Relaxed surfaces of Rb2Cu3Se3 (Cmcm)

Miller indices refer to the conventional cell with roughly a = 4.1 Å, b = 20.7 Å, c = 10.7 Å. A slab's termination, or an adsorbate's site, needn't be the most stable one. Unless it was free, the lattice is the bulk crystal's, which may come from another functional.

A (021) slab (12 Cu, 8 Rb and 12 Se atoms), relaxed in r2SCAN+rVV10:
32
Lattice="4.0838 0 0 2.0419 14.9483 0 0 0 30.2493" pbc="T T F"
Se 2.042 7.136 8.599
Rb 2.042 3.783 9.093
Se 2.042 0.196 9.436
Cu 4.084 7.799 9.444
Rb 2.042 12.434 9.787
Cu 4.084 1.004 10.133
Cu 2.042 8.881 10.231
Se 4.084 9.839 11.034
Se 4.084 2.775 11.683
Cu 2.042 3.581 12.454
Cu 4.084 11.397 12.807
Rb 2.042 0.204 12.954
Rb 2.042 8.544 13.643
Se 2.042 12.13 13.662
Se 2.042 5.247 14.001
Cu 4.084 5.956 14.832
Cu 2.042 13.702 15.417
Se 4.084 14.411 16.249
Se 4.084 7.528 16.587
Rb 4.084 11.114 16.607
Rb 2.042 4.505 17.296
Cu 2.042 8.261 17.443
Cu 2.042 1.128 17.795
Se 4.084 1.935 18.567
Se 2.042 9.818 19.216
Cu 4.084 10.777 20.018
Cu 4.084 3.705 20.117
Rb 4.084 7.224 20.462
Se 2.042 4.513 20.814
Cu 2.042 11.859 20.805
Rb 2.042 0.927 21.156
Se 4.084 12.522 21.65

A (132) slab (24 Cu, 16 Rb and 24 Se atoms), relaxed in r2SCAN+rVV10 with the first 32 atoms held:
64
Lattice="11.9727 0 0 4.1788 12.9181 0 0 0 25.8165" pbc="T T F"
Cu 7.995 12.669 10.92
Cu 12.008 12.662 10.931
Cu 15.929 12.684 10.896
Se 5.99 6.183 10.962
Se 9.976 6.184 10.96
Se 13.95 6.19 10.951
Rb 1.649 2.729 11.309
Rb 3.738 9.187 11.309
Rb 6.145 2.564 11.561
Rb 8.234 9.025 11.562
Cu 11.937 5.55 11.94
Se 5.983 12.029 11.909
Se 9.996 12.022 11.92
Se 13.969 12.028 11.911
Cu 3.977 5.543 11.951
Cu 8.016 5.527 11.975
Cu 13.84 10.778 13.842
Se 3.9 4.277 13.907
Se 7.887 4.278 13.905
Se 11.86 4.284 13.897
Cu 5.906 10.763 13.866
Cu 9.919 10.756 13.877
Rb 11.532 0.823 14.255
Rb 13.622 7.281 14.254
Rb 4.056 0.658 14.507
Rb 6.145 7.119 14.508
Cu 1.888 3.637 14.897
Cu 5.927 3.621 14.921
Cu 9.848 3.644 14.886
Se 3.894 10.123 14.855
Se 7.906 10.116 14.866
Se 11.88 10.121 14.857
Rb 5.886 10.723 7.32
Se 11.907 6.731 7.751
Se 3.908 8.12 8.14
Rb 4.09 4.722 8.26
Se 8.056 8.363 8.316
Rb 10.012 3.82 8.449
Rb 11.806 10.099 8.468
Se 11.807 0.821 8.669
Se 7.781 0.898 8.72
Cu 9.961 7.211 8.84
Cu 13.875 7.17 8.796
Se 3.809 1.094 8.866
Cu 6 7.598 9.034
Cu 1.826 0.186 9.603
Cu 5.793 0.153 9.569
Cu 9.789 0.297 9.62
Cu 7.889 3.091 16.196
Cu 3.879 3.202 16.214
Cu 11.884 3.234 16.248
Cu 3.883 8.707 16.783
Se 1.896 2.294 16.951
Cu 7.981 9.135 17.021
Cu 11.895 9.094 16.976
Se 9.896 2.49 17.096
Se 5.87 2.566 17.147
Rb 10.05 6.206 17.349
Rb 11.844 12.486 17.368
Se 13.8 7.943 17.501
Rb 5.793 11.583 17.557
Se 5.975 8.186 17.677
Se 9.949 9.574 18.066
Rb 3.998 5.583 18.496
